Relaxed surfaces of Ce2NdNi9 (R-3m)

Miller indices refer to the conventional cell with roughly a = 5.0 Å, c = 24.7 Å. A slab's termination, or an adsorbate's site, needn't be the most stable one. Unless it was free, the lattice is the bulk crystal's, which may come from another functional.

A (0001) slab (8 Ce, 4 Nd and 36 Ni atoms), relaxed in RPBE:
48
Lattice="5.0349 0 0 0 8.7208 0 0 0 32.218" pbc="T T F"
Ni 0 8.616 8.018
Ce 2.517 1.258 8.342
Ce 0 5.869 8.458
Ni 0 1.47 9.887
Ni 1.256 3.653 9.872
Ni 3.779 3.653 9.872
Ni 2.517 5.807 9.93
Ni 1.27 7.964 9.976
Ni 3.765 7.964 9.976
Nd 2.517 1.46 11.876
Ni 0 2.903 11.921
Ni 2.517 4.348 11.942
Nd 0 5.808 11.927
Ni 0 0.019 11.995
Ni 2.517 7.263 11.985
Ni 0 1.459 14.005
Ni 1.259 3.634 13.988
Ni 3.776 3.634 13.988
Ni 2.517 5.803 14.016
Ni 1.256 7.993 14.027
Ni 3.779 7.993 14.027
Ce 2.517 1.456 15.375
Ce 0 5.81 15.398
Ni 0 2.914 16.097
Ni 2.517 7.261 16.121
Ce 2.517 4.364 16.82
Ce 0 8.718 16.842
Ni 1.262 2.181 18.191
Ni 3.773 2.181 18.191
Ni 0 4.371 18.202
Ni 1.259 6.54 18.23
Ni 3.776 6.54 18.23
Ni 2.517 8.715 18.213
Ni 2.517 1.434 20.223
Ni 0 2.911 20.233
Nd 2.517 4.367 20.291
Ni 0 5.826 20.276
Ni 2.517 7.272 20.297
Nd 0 8.714 20.342
Ni 1.247 2.21 22.242
Ni 3.788 2.21 22.242
Ni 0 4.367 22.288
Ni 1.262 6.521 22.346
Ni 3.773 6.521 22.346
Ni 2.517 8.704 22.331
Ce 2.517 4.305 23.76
Ce 0 0.195 23.876
Ni 2.517 1.558 24.2

A (0001) slab with H added as an adsorbate (16 Ce, 1 H, 8 Nd and 72 Ni atoms), relaxed in RPBE with the first 50 atoms held:
97
Lattice="5.0349 8.7208 0 -5.0349 8.7208 0 0 0 32.218" pbc="T T F"
Ni 0 8.616 6.768
Ni 0 17.337 6.768
Ce -2.517 9.979 7.092
Ce 2.517 9.979 7.092
Ce 0 5.869 7.208
Ce 0 14.59 7.208
Ni 0 1.47 8.637
Ni -1.256 3.653 8.622
Ni 1.256 3.653 8.622
Ni 0 10.191 8.637
Ni -1.256 12.374 8.622
Ni 1.256 12.374 8.622
Ni -2.517 5.807 8.68
Ni 2.517 5.807 8.68
Ni -3.765 7.964 8.726
Ni -1.27 7.964 8.726
Ni 1.27 7.964 8.726
Ni 3.765 7.964 8.726
Nd -2.517 10.181 10.626
Nd 2.517 10.181 10.626
Ni 0 0.019 10.745
Ni 0 2.903 10.671
Nd 0 5.808 10.677
Ni -2.517 7.263 10.735
Ni 2.517 7.263 10.735
Ni 0 8.74 10.745
Ni 0 11.623 10.671
Ni -2.517 13.069 10.692
Ni 2.517 13.069 10.692
Nd 0 14.528 10.677
Ni -1.259 3.634 12.738
Ni 1.259 3.634 12.738
Ni -1.259 12.355 12.738
Ni 1.259 12.355 12.738
Ni 0 1.459 12.755
Ni -2.517 5.803 12.766
Ni 2.517 5.803 12.766
Ni -3.779 7.993 12.777
Ni -1.256 7.993 12.777
Ni 1.256 7.993 12.777
Ni 3.779 7.993 12.777
Ni 0 10.18 12.755
Ce 0 5.81 14.148
Ce -2.517 10.177 14.125
Ce 2.517 10.177 14.125
Ce 0 14.531 14.148
Ni 0 2.914 14.847
Ni 0 11.634 14.847
Ni -2.517 7.261 14.871
Ni 2.517 7.261 14.871
Ce -2.517 4.363 15.566
Ce 2.518 4.363 15.564
Ce 0 8.716 15.591
Ce 5.033 8.717 15.594
Ni -0.001 4.372 16.949
Ni -3.775 10.901 16.942
Ni -1.262 10.901 16.939
Ni 1.26 10.904 16.943
Ni 3.772 10.903 16.945
Ni -3.777 6.543 16.978
Ni -1.26 6.542 16.977
Ni 1.257 6.54 16.976
Ni 3.777 6.541 16.978
Ni -2.52 8.716 16.961
Ni 2.516 8.717 16.968
Ni 0 13.093 16.951
Ni 0.005 2.919 18.983
Nd -2.518 4.374 19.031
Nd 2.517 4.366 19.035
Ni 0.002 5.825 19.022
Ni -2.52 7.278 19.049
Ni 2.52 7.259 19.042
Ni -2.518 10.155 18.974
Ni 2.508 10.167 18.977
Ni 0 11.633 18.985
Ni -0.003 14.55 19.026
Nd -0.001 8.714 19.085
Nd 5.033 8.718 19.098
Ni -1.257 2.22 20.984
Ni 1.241 2.208 20.994
Ni -0.004 4.371 21.04
Ni -1.243 10.925 20.988
Ni 1.251 10.934 21.019
Ni 0.003 13.089 21.039
Ni -1.259 6.529 21.092
Ni 1.26 6.526 21.095
Ni -2.513 8.705 21.088
Ni 2.511 8.711 21.057
Ni -1.26 15.247 21.098
Ni 1.267 15.24 21.095
Ce -2.501 13.021 22.505
Ce 2.53 13.039 22.5
Ce 0.033 8.915 22.623
Ce -0.075 0.264 22.67
Ni -2.51 10.29 22.946
Ni 2.543 10.244 22.981
H 3.053 9.963 24.412

A (0001) slab with H added as an adsorbate (16 Ce, 1 H, 8 Nd and 72 Ni atoms), relaxed in RPBE with the first 50 atoms held:
97
Lattice="5.0349 8.7208 0 -5.0349 8.7208 0 0 0 32.218" pbc="T T F"
Ni 0 8.616 6.768
Ni 0 17.337 6.768
Ce -2.517 9.979 7.092
Ce 2.517 9.979 7.092
Ce 0 5.869 7.208
Ce 0 14.59 7.208
Ni 0 1.47 8.637
Ni -1.256 3.653 8.622
Ni 1.256 3.653 8.622
Ni 0 10.191 8.637
Ni -1.256 12.374 8.622
Ni 1.256 12.374 8.622
Ni -2.517 5.807 8.68
Ni 2.517 5.807 8.68
Ni -3.765 7.964 8.726
Ni -1.27 7.964 8.726
Ni 1.27 7.964 8.726
Ni 3.765 7.964 8.726
Nd -2.517 10.181 10.626
Nd 2.517 10.181 10.626
Ni 0 0.019 10.745
Ni 0 2.903 10.671
Nd 0 5.808 10.677
Ni -2.517 7.263 10.735
Ni 2.517 7.263 10.735
Ni 0 8.74 10.745
Ni 0 11.623 10.671
Ni -2.517 13.069 10.692
Ni 2.517 13.069 10.692
Nd 0 14.528 10.677
Ni -1.259 3.634 12.738
Ni 1.259 3.634 12.738
Ni -1.259 12.355 12.738
Ni 1.259 12.355 12.738
Ni 0 1.459 12.755
Ni -2.517 5.803 12.766
Ni 2.517 5.803 12.766
Ni -3.779 7.993 12.777
Ni -1.256 7.993 12.777
Ni 1.256 7.993 12.777
Ni 3.779 7.993 12.777
Ni 0 10.18 12.755
Ce 0 5.81 14.148
Ce -2.517 10.177 14.125
Ce 2.517 10.177 14.125
Ce 0 14.531 14.148
Ni 0 2.914 14.847
Ni 0 11.634 14.847
Ni -2.517 7.261 14.871
Ni 2.517 7.261 14.871
Ce -2.516 4.363 15.566
Ce 2.516 4.363 15.566
Ce 0 8.716 15.589
Ce 0 17.438 15.595
Ni -1.259 2.18 16.945
Ni 1.259 2.18 16.945
Ni -1.263 10.901 16.936
Ni 1.263 10.901 16.936
Ni 0 13.094 16.948
Ni 0 4.372 16.952
Ni -3.777 6.542 16.98
Ni -1.259 6.541 16.98
Ni 1.259 6.541 16.98
Ni 3.777 6.542 16.98
Ni -2.52 8.715 16.965
Ni 2.52 8.715 16.965
Ni 0 2.933 18.997
Nd -2.519 4.368 19.039
Nd 2.519 4.368 19.039
Ni 0 5.82 19.019
Ni -2.519 10.156 18.971
Ni 2.519 10.156 18.971
Ni 0 11.628 18.97
Ni 0 14.557 19.021
Nd 0 0 19.093
Ni -2.512 7.267 19.055
Ni 2.512 7.267 19.055
Nd 0 8.713 19.09
Ni -1.249 2.213 20.996
Ni 1.249 2.213 20.996
Ni -1.245 10.928 20.973
Ni 1.245 10.928 20.973
Ni 0 13.084 21.027
Ni 0 4.359 21.07
Ni -1.274 6.538 21.124
Ni 1.274 6.538 21.124
Ni -2.524 8.708 21.081
Ni 2.524 8.708 21.081
Ni -1.262 15.237 21.098
Ni 1.262 15.237 21.098
H 0 5.797 22.044
Ce -2.413 12.991 22.519
Ce 2.413 12.991 22.519
Ce 0 0.186 22.616
Ce 0 8.992 22.643
Ni -2.494 10.288 22.951
Ni 2.494 10.288 22.951

A (0001) slab (4 Ce, 2 Nd and 18 Ni atoms), relaxed in RPBE:
24
Lattice="5.0349 0 0 0 8.7208 0 0 0 23.899" pbc="T T F"
Ni 0 8.584 8.034
Ce 2.517 1.277 8.388
Ce 0 5.894 8.468
Ni 1.256 3.651 9.845
Ni 3.779 3.651 9.845
Ni 0 1.46 9.891
Ni 2.517 5.82 9.92
Ni 1.272 7.971 10.006
Ni 3.763 7.971 10.006
Nd 2.517 1.453 11.949
Ni 0 2.89 11.881
Ni 2.517 4.351 11.888
Nd 0 5.814 11.949
Ni 0 0.017 12.018
Ni 2.517 7.277 12.011
Ni 1.272 3.656 13.893
Ni 3.763 3.656 13.893
Ni 0 1.447 14.008
Ni 2.517 5.808 13.979
Ni 1.256 7.977 14.054
Ni 3.779 7.977 14.054
Ce 0 5.733 15.431
Ce 2.517 1.63 15.511
Ni 0 3.044 15.865

A (0001) slab with O added as an adsorbate (4 Ce, 2 Nd, 18 Ni and 1 O atoms), relaxed in RPBE with the first 15 atoms held:
25
Lattice="5.0349 0 0 0 8.7208 0 0 0 23.899" pbc="T T F"
Ni 0 8.584 6.784
Ce 2.517 1.277 7.138
Ce 0 5.894 7.218
Ni 0 1.46 8.641
Ni 1.256 3.651 8.595
Ni 3.779 3.651 8.595
Ni 2.517 5.82 8.67
Ni 1.272 7.971 8.756
Ni 3.763 7.971 8.756
Ni 0 2.89 10.631
Ni 2.517 4.351 10.638
Nd 2.517 1.453 10.699
Nd 0 5.814 10.699
Ni 0 0.017 10.768
Ni 2.517 7.277 10.761
Ni 1.256 3.677 12.615
Ni 0.005 1.457 12.71
Ni 3.769 3.672 12.701
Ni 2.513 5.805 12.724
Ni 3.802 7.94 12.787
Ni 1.254 7.958 12.783
Ce 5.008 5.754 14.158
Ce 2.567 1.556 14.482
Ni 0.068 3.037 14.629
O 1.27 2.242 15.824

A (0001) slab with O added as an adsorbate (4 Ce, 2 Nd, 18 Ni and 1 O atoms), relaxed in RPBE with the first 15 atoms held:
25
Lattice="5.0349 0 0 0 8.7208 0 0 0 23.899" pbc="T T F"
Ni 0 8.584 6.784
Ce 2.517 1.277 7.138
Ce 0 5.894 7.218
Ni 0 1.46 8.641
Ni 1.256 3.651 8.595
Ni 3.779 3.651 8.595
Ni 2.517 5.82 8.67
Ni 1.272 7.971 8.756
Ni 3.763 7.971 8.756
Ni 0 2.89 10.631
Ni 2.517 4.351 10.638
Nd 2.517 1.453 10.699
Nd 0 5.814 10.699
Ni 0 0.017 10.768
Ni 2.517 7.277 10.761
Ni 3.793 3.645 12.552
Ni 1.284 3.664 12.63
Ni 2.476 5.809 12.731
Ni 0.008 1.44 12.756
Ni 1.228 7.969 12.768
Ni 3.746 8.009 12.777
Ce 4.397 5.619 14.395
Ce 2.614 2.186 14.566
Ni 0.142 2.962 14.597
O 3.745 3.883 15.597

A (0001) slab with CO added as an adsorbate (1 C, 4 Ce, 2 Nd, 18 Ni and 1 O atoms), relaxed in RPBE with the first 15 atoms held:
26
Lattice="5.0349 0 0 0 8.7208 0 0 0 23.899" pbc="T T F"
Ni 0 8.584 6.784
Ce 2.517 1.277 7.138
Ce 0 5.894 7.218
Ni 0 1.46 8.641
Ni 1.256 3.651 8.595
Ni 3.779 3.651 8.595
Ni 2.517 5.82 8.67
Ni 1.272 7.971 8.756
Ni 3.763 7.971 8.756
Ni 0 2.89 10.631
Ni 2.517 4.351 10.638
Nd 2.517 1.453 10.699
Nd 0 5.814 10.699
Ni 0 0.017 10.768
Ni 2.517 7.277 10.761
Ni 3.767 3.675 12.643
Ni 5.034 1.461 12.749
Ni 1.259 3.669 12.651
Ni 2.505 5.776 12.687
Ni 3.806 7.999 12.83
Ni 1.224 7.986 12.895
C 2.546 7.169 14.005
Ce 2.517 1.725 14.301
Ce 4.945 5.728 14.456
Ni 5.014 3.054 14.618
O 2.697 6.811 15.249

A (0001) slab with Cl added as an adsorbate (16 Ce, 1 Cl, 8 Nd and 72 Ni atoms), relaxed in RPBE with the first 50 atoms held:
97
Lattice="5.0349 8.7208 0 -5.0349 8.7208 0 0 0 32.218" pbc="T T F"
Ni 0 8.616 6.768
Ni 0 17.337 6.768
Ce -2.517 9.979 7.092
Ce 2.517 9.979 7.092
Ce 0 5.869 7.208
Ce 0 14.59 7.208
Ni 0 1.47 8.637
Ni -1.256 3.653 8.622
Ni 1.256 3.653 8.622
Ni 0 10.191 8.637
Ni -1.256 12.374 8.622
Ni 1.256 12.374 8.622
Ni -2.517 5.807 8.68
Ni 2.517 5.807 8.68
Ni -3.765 7.964 8.726
Ni -1.27 7.964 8.726
Ni 1.27 7.964 8.726
Ni 3.765 7.964 8.726
Nd -2.517 10.181 10.626
Nd 2.517 10.181 10.626
Ni 0 0.019 10.745
Ni 0 2.903 10.671
Nd 0 5.808 10.677
Ni -2.517 7.263 10.735
Ni 2.517 7.263 10.735
Ni 0 8.74 10.745
Ni 0 11.623 10.671
Ni -2.517 13.069 10.692
Ni 2.517 13.069 10.692
Nd 0 14.528 10.677
Ni -1.259 3.634 12.738
Ni 1.259 3.634 12.738
Ni -1.259 12.355 12.738
Ni 1.259 12.355 12.738
Ni 0 1.459 12.755
Ni -2.517 5.803 12.766
Ni 2.517 5.803 12.766
Ni -3.779 7.993 12.777
Ni -1.256 7.993 12.777
Ni 1.256 7.993 12.777
Ni 3.779 7.993 12.777
Ni 0 10.18 12.755
Ce 0 5.81 14.148
Ce -2.517 10.177 14.125
Ce 2.517 10.177 14.125
Ce 0 14.531 14.148
Ni 0 2.914 14.847
Ni 0 11.634 14.847
Ni -2.517 7.261 14.871
Ni 2.517 7.261 14.871
Ce -2.52 4.362 15.564
Ce -5.033 8.717 15.588
Ce -0.004 8.72 15.598
Ce -2.516 13.082 15.564
Ni -0.001 4.369 16.949
Ni -3.775 10.9 16.942
Ni -1.263 10.9 16.949
Ni 1.257 10.899 16.945
Ni 3.772 10.9 16.94
Ni -1.259 6.539 16.978
Ni 1.257 6.54 16.974
Ni -2.518 8.716 16.97
Ni 2.515 8.715 16.959
Ni -0.002 13.087 16.955
Ni -1.259 15.259 16.973
Ni 1.258 15.259 16.977
Ni 0.012 2.905 18.987
Nd 2.52 4.366 19.029
Ni -0.004 5.821 19.019
Ni -2.516 7.266 19.045
Ni 2.517 7.271 19.038
Ni -2.53 10.167 18.989
Ni 2.511 10.158 18.973
Ni -0.003 11.624 19
Nd 2.514 13.082 19.032
Ni 0 14.539 19.021
Nd -0.005 8.715 19.099
Nd -0.002 17.433 19.073
Ni -1.247 2.209 20.98
Ni 1.249 2.214 21.04
Ni -0.002 4.369 21.032
Ni -1.26 10.92 21.023
Ni 1.242 10.92 21.012
Ni -0.009 13.08 21.046
Ni -1.256 6.528 21.092
Ni 1.272 6.513 21.082
Ni -2.529 8.71 21.067
Ni 2.537 8.697 21.063
Ni -1.258 15.241 21.084
Ni 1.264 15.236 21.091
Ce 2.502 4.356 22.483
Ce 2.528 13.042 22.497
Ce -0.015 0.148 22.605
Ce 0.01 8.862 22.672
Ni 2.56 10.252 22.937
Ni -2.558 10.251 23.005
Cl -1.665 9.531 24.918

A (0001) slab with Cl added as an adsorbate (16 Ce, 1 Cl, 8 Nd and 72 Ni atoms), relaxed in RPBE with the first 50 atoms held:
97
Lattice="5.0349 8.7208 0 -5.0349 8.7208 0 0 0 32.218" pbc="T T F"
Ni 0 8.616 6.768
Ni 0 17.337 6.768
Ce -2.517 9.979 7.092
Ce 2.517 9.979 7.092
Ce 0 5.869 7.208
Ce 0 14.59 7.208
Ni 0 1.47 8.637
Ni -1.256 3.653 8.622
Ni 1.256 3.653 8.622
Ni 0 10.191 8.637
Ni -1.256 12.374 8.622
Ni 1.256 12.374 8.622
Ni -2.517 5.807 8.68
Ni 2.517 5.807 8.68
Ni -3.765 7.964 8.726
Ni -1.27 7.964 8.726
Ni 1.27 7.964 8.726
Ni 3.765 7.964 8.726
Nd -2.517 10.181 10.626
Nd 2.517 10.181 10.626
Ni 0 0.019 10.745
Ni 0 2.903 10.671
Nd 0 5.808 10.677
Ni -2.517 7.263 10.735
Ni 2.517 7.263 10.735
Ni 0 8.74 10.745
Ni 0 11.623 10.671
Ni -2.517 13.069 10.692
Ni 2.517 13.069 10.692
Nd 0 14.528 10.677
Ni -1.259 3.634 12.738
Ni 1.259 3.634 12.738
Ni -1.259 12.355 12.738
Ni 1.259 12.355 12.738
Ni 0 1.459 12.755
Ni -2.517 5.803 12.766
Ni 2.517 5.803 12.766
Ni -3.779 7.993 12.777
Ni -1.256 7.993 12.777
Ni 1.256 7.993 12.777
Ni 3.779 7.993 12.777
Ni 0 10.18 12.755
Ce 0 5.81 14.148
Ce -2.517 10.177 14.125
Ce 2.517 10.177 14.125
Ce 0 14.531 14.148
Ni 0 2.914 14.847
Ni 0 11.634 14.847
Ni -2.517 7.261 14.871
Ni 2.517 7.261 14.871
Ce 0.001 0.005 15.588
Ce -2.509 4.359 15.574
Ce 2.508 4.359 15.574
Ce 0 8.717 15.586
Ni -1.27 10.9 16.937
Ni 1.266 10.901 16.939
Ni -0.001 13.088 16.943
Ni -1.259 2.183 16.953
Ni 1.256 2.183 16.955
Ni -0.001 4.364 16.97
Ni -3.772 6.54 16.964
Ni -1.256 6.536 16.977
Ni 1.254 6.537 16.976
Ni 3.771 6.541 16.963
Ni -2.519 8.719 16.96
Ni 2.517 8.719 16.96
Ni -0.007 2.904 19.032
Ni -0.002 5.818 19.039
Ni -2.495 7.283 19.024
Ni 2.495 7.282 19.023
Ni -2.53 10.162 18.985
Ni 2.532 10.164 18.985
Ni -0.005 11.598 18.959
Ni -0.002 14.551 18.966
Nd -0.001 0.01 19.097
Nd -2.501 4.359 19.077
Nd 2.495 4.358 19.071
Nd 0 8.713 19.097
Ni -0.005 13.083 20.948
Ni -1.256 10.934 20.991
Ni 1.243 10.928 20.985
Ni -1.262 15.247 21.015
Ni 1.267 15.241 21.016
Ni -1.254 2.195 21.064
Ni 1.24 2.193 21.057
Ni -0.001 4.367 21.062
Ni -1.256 6.533 21.096
Ni 1.264 6.522 21.097
Ni -2.529 8.7 21.08
Ni 2.524 8.699 21.077
Ce -2.21 13.116 22.622
Ce 2.121 13.128 22.632
Ce -0.006 8.925 22.651
Ce -0.01 17.149 22.665
Ni -2.461 10.241 22.953
Ni 2.427 10.231 22.954
Cl -0.018 14.452 24.379

A (0001) slab with C added as an adsorbate (1 C, 16 Ce, 8 Nd and 72 Ni atoms), relaxed in RPBE with the first 50 atoms held:
97
Lattice="5.0349 8.7208 0 -5.0349 8.7208 0 0 0 32.218" pbc="T T F"
Ni 0 8.616 6.768
Ni 0 17.337 6.768
Ce -2.517 9.979 7.092
Ce 2.517 9.979 7.092
Ce 0 5.869 7.208
Ce 0 14.59 7.208
Ni 0 1.47 8.637
Ni -1.256 3.653 8.622
Ni 1.256 3.653 8.622
Ni 0 10.191 8.637
Ni -1.256 12.374 8.622
Ni 1.256 12.374 8.622
Ni -2.517 5.807 8.68
Ni 2.517 5.807 8.68
Ni -3.765 7.964 8.726
Ni -1.27 7.964 8.726
Ni 1.27 7.964 8.726
Ni 3.765 7.964 8.726
Nd -2.517 10.181 10.626
Nd 2.517 10.181 10.626
Ni 0 0.019 10.745
Ni 0 2.903 10.671
Nd 0 5.808 10.677
Ni -2.517 7.263 10.735
Ni 2.517 7.263 10.735
Ni 0 8.74 10.745
Ni 0 11.623 10.671
Ni -2.517 13.069 10.692
Ni 2.517 13.069 10.692
Nd 0 14.528 10.677
Ni -1.259 3.634 12.738
Ni 1.259 3.634 12.738
Ni -1.259 12.355 12.738
Ni 1.259 12.355 12.738
Ni 0 1.459 12.755
Ni -2.517 5.803 12.766
Ni 2.517 5.803 12.766
Ni -3.779 7.993 12.777
Ni -1.256 7.993 12.777
Ni 1.256 7.993 12.777
Ni 3.779 7.993 12.777
Ni 0 10.18 12.755
Ce 0 5.81 14.148
Ce -2.517 10.177 14.125
Ce 2.517 10.177 14.125
Ce 0 14.531 14.148
Ni 0 2.914 14.847
Ni 0 11.634 14.847
Ni -2.517 7.261 14.871
Ni 2.517 7.261 14.871
Ce 0 8.725 15.592
Ce -2.512 13.081 15.578
Ce 2.512 13.081 15.578
Ce 0 17.438 15.575
Ni -3.771 10.899 16.937
Ni 3.771 10.899 16.937
Ni 0 4.365 16.951
Ni -1.262 6.542 16.977
Ni 1.262 6.542 16.977
Ni -2.516 8.719 16.957
Ni 2.516 8.719 16.957
Ni -1.259 10.906 16.956
Ni 1.259 10.906 16.956
Ni 0 13.09 16.97
Ni -1.256 15.259 16.973
Ni 1.256 15.259 16.973
Ni 0 2.903 18.979
Ni 0 5.816 18.986
Ni -2.531 7.275 19.04
Ni 2.531 7.275 19.04
Ni -2.51 10.163 18.979
Ni 2.51 10.163 18.979
Ni 0 11.634 19.006
Ni 0 14.544 19.035
Nd 0 -0.001 19.07
Nd -2.513 4.372 19.068
Nd 2.513 4.372 19.068
Nd 0 8.702 19.107
Ni -1.249 2.195 20.997
Ni 1.249 2.195 20.997
Ni -1.245 10.924 21.014
Ni 1.245 10.924 21.014
Ni 0 4.324 21.05
Ni -1.296 6.553 21.132
Ni 1.296 6.553 21.132
Ni -2.526 8.711 21.073
Ni 2.526 8.711 21.073
Ni 0 13.087 21.072
Ni -1.255 15.242 21.093
Ni 1.255 15.242 21.093
C 0 5.778 22.217
Ce 0 0.1 22.588
Ce -2.555 12.981 22.613
Ce 2.555 12.981 22.613
Ce 0 8.867 22.685
Ni -2.514 10.263 22.96
Ni 2.514 10.263 22.96

A (0001) slab with C added as an adsorbate (1 C, 16 Ce, 8 Nd and 72 Ni atoms), relaxed in RPBE with the first 50 atoms held:
97
Lattice="5.0349 8.7208 0 -5.0349 8.7208 0 0 0 32.218" pbc="T T F"
Ni 0 8.616 6.768
Ni 0 17.337 6.768
Ce -2.517 9.979 7.092
Ce 2.517 9.979 7.092
Ce 0 5.869 7.208
Ce 0 14.59 7.208
Ni 0 1.47 8.637
Ni -1.256 3.653 8.622
Ni 1.256 3.653 8.622
Ni 0 10.191 8.637
Ni -1.256 12.374 8.622
Ni 1.256 12.374 8.622
Ni -2.517 5.807 8.68
Ni 2.517 5.807 8.68
Ni -3.765 7.964 8.726
Ni -1.27 7.964 8.726
Ni 1.27 7.964 8.726
Ni 3.765 7.964 8.726
Nd -2.517 10.181 10.626
Nd 2.517 10.181 10.626
Ni 0 0.019 10.745
Ni 0 2.903 10.671
Nd 0 5.808 10.677
Ni -2.517 7.263 10.735
Ni 2.517 7.263 10.735
Ni 0 8.74 10.745
Ni 0 11.623 10.671
Ni -2.517 13.069 10.692
Ni 2.517 13.069 10.692
Nd 0 14.528 10.677
Ni -1.259 3.634 12.738
Ni 1.259 3.634 12.738
Ni -1.259 12.355 12.738
Ni 1.259 12.355 12.738
Ni 0 1.459 12.755
Ni -2.517 5.803 12.766
Ni 2.517 5.803 12.766
Ni -3.779 7.993 12.777
Ni -1.256 7.993 12.777
Ni 1.256 7.993 12.777
Ni 3.779 7.993 12.777
Ni 0 10.18 12.755
Ce 0 5.81 14.148
Ce -2.517 10.177 14.125
Ce 2.517 10.177 14.125
Ce 0 14.531 14.148
Ni 0 2.914 14.847
Ni 0 11.634 14.847
Ni -2.517 7.261 14.871
Ni 2.517 7.261 14.871
Ce -2.517 4.362 15.561
Ce 2.518 4.36 15.575
Ce -5.033 8.719 15.595
Ce -0.002 8.718 15.595
Ni -1.259 2.184 16.939
Ni 0.001 4.37 16.949
Ni 1.26 10.904 16.939
Ni 0 13.091 16.948
Ni -3.774 6.541 16.974
Ni -1.26 6.541 16.975
Ni 1.257 6.54 16.978
Ni -2.517 8.719 16.974
Ni 2.518 8.72 16.958
Ni -3.77 10.901 16.953
Ni -1.264 10.901 16.954
Ni -1.257 15.261 16.977
Ni 0.012 2.911 18.987
Nd -2.517 4.367 19.03
Ni -0.008 5.821 19.018
Ni -2.517 7.28 19.048
Ni 2.517 7.279 19.002
Ni -2.518 10.16 18.993
Ni 2.518 10.167 18.969
Ni -0.009 11.633 18.987
Ni 0.008 14.541 19.017
Nd 2.518 4.382 19.068
Nd 0.002 8.713 19.109
Nd -0.002 17.434 19.107
Ni -1.24 2.217 20.983
Ni 1.248 2.201 21.02
Ni 0.011 4.36 21.032
Ni -1.246 10.924 21.018
Ni 1.243 10.94 20.982
Ni -0.009 13.082 21.033
Ni -3.763 6.52 21.09
Ni -1.274 6.517 21.091
Ni 1.205 6.516 21.128
Ni -2.516 8.7 21.104
Ni 2.517 8.752 21.097
Ni -1.206 15.236 21.125
C 2.519 7.238 22.194
Ce 2.521 13.064 22.501
Ce -2.517 12.973 22.595
Ce -0.046 0.204 22.687
Ce 0.046 8.936 22.69
Ni -2.514 10.255 22.978
Ni 2.519 10.4 22.967

A (0001) slab with O added as an adsorbate (16 Ce, 8 Nd, 72 Ni and 1 O atoms), relaxed in RPBE with the first 50 atoms held:
97
Lattice="5.0349 8.7208 0 -5.0349 8.7208 0 0 0 32.218" pbc="T T F"
Ni 0 8.616 6.768
Ni 0 17.337 6.768
Ce -2.517 9.979 7.092
Ce 2.517 9.979 7.092
Ce 0 5.869 7.208
Ce 0 14.59 7.208
Ni 0 1.47 8.637
Ni -1.256 3.653 8.622
Ni 1.256 3.653 8.622
Ni 0 10.191 8.637
Ni -1.256 12.374 8.622
Ni 1.256 12.374 8.622
Ni -2.517 5.807 8.68
Ni 2.517 5.807 8.68
Ni -3.765 7.964 8.726
Ni -1.27 7.964 8.726
Ni 1.27 7.964 8.726
Ni 3.765 7.964 8.726
Nd -2.517 10.181 10.626
Nd 2.517 10.181 10.626
Ni 0 0.019 10.745
Ni 0 2.903 10.671
Nd 0 5.808 10.677
Ni -2.517 7.263 10.735
Ni 2.517 7.263 10.735
Ni 0 8.74 10.745
Ni 0 11.623 10.671
Ni -2.517 13.069 10.692
Ni 2.517 13.069 10.692
Nd 0 14.528 10.677
Ni -1.259 3.634 12.738
Ni 1.259 3.634 12.738
Ni -1.259 12.355 12.738
Ni 1.259 12.355 12.738
Ni 0 1.459 12.755
Ni -2.517 5.803 12.766
Ni 2.517 5.803 12.766
Ni -3.779 7.993 12.777
Ni -1.256 7.993 12.777
Ni 1.256 7.993 12.777
Ni 3.779 7.993 12.777
Ni 0 10.18 12.755
Ce 0 5.81 14.148
Ce -2.517 10.177 14.125
Ce 2.517 10.177 14.125
Ce 0 14.531 14.148
Ni 0 2.914 14.847
Ni 0 11.634 14.847
Ni -2.517 7.261 14.871
Ni 2.517 7.261 14.871
Ce 0 8.722 15.574
Ce -2.509 13.082 15.58
Ce 2.509 13.082 15.58
Ce 0 17.43 15.659
Ni 0 4.37 16.942
Ni -1.265 6.543 16.949
Ni 1.265 6.543 16.949
Ni -3.759 10.895 16.931
Ni -1.257 10.901 16.945
Ni 1.257 10.901 16.945
Ni 3.759 10.895 16.931
Ni -2.519 8.714 16.965
Ni 2.519 8.714 16.965
Ni 0 13.085 16.96
Ni -1.258 15.259 16.987
Ni 1.258 15.259 16.987
Ni 0 2.828 18.917
Ni 0 5.895 18.949
Ni -2.518 7.275 19.033
Ni 2.518 7.275 19.033
Ni -2.496 10.143 18.98
Ni 2.496 10.143 18.98
Ni 0 11.623 19.012
Ni 0 14.534 19.023
Nd 0 8.737 19.069
Nd -2.499 13.088 19.099
Nd 2.499 13.088 19.099
Nd 0 17.407 19.31
Ni 0 4.377 20.817
Ni -1.273 2.256 20.935
Ni 1.273 2.256 20.935
Ni 0 13.082 21.032
Ni -1.302 15.184 21.049
Ni 1.302 15.184 21.049
Ni -1.243 6.533 21.075
Ni 1.243 6.533 21.075
Ni -2.44 8.701 21.1
Ni 2.44 8.701 21.1
Ni -1.246 10.929 21.065
Ni 1.246 10.929 21.065
Ce 0 8.808 22.55
Ce -1.932 4.38 22.732
Ce 1.932 4.38 22.732
Ni -2.658 10.249 22.962
Ni 2.658 10.249 22.962
Ce 0 1.445 23.29
O 0 3.777 23.757
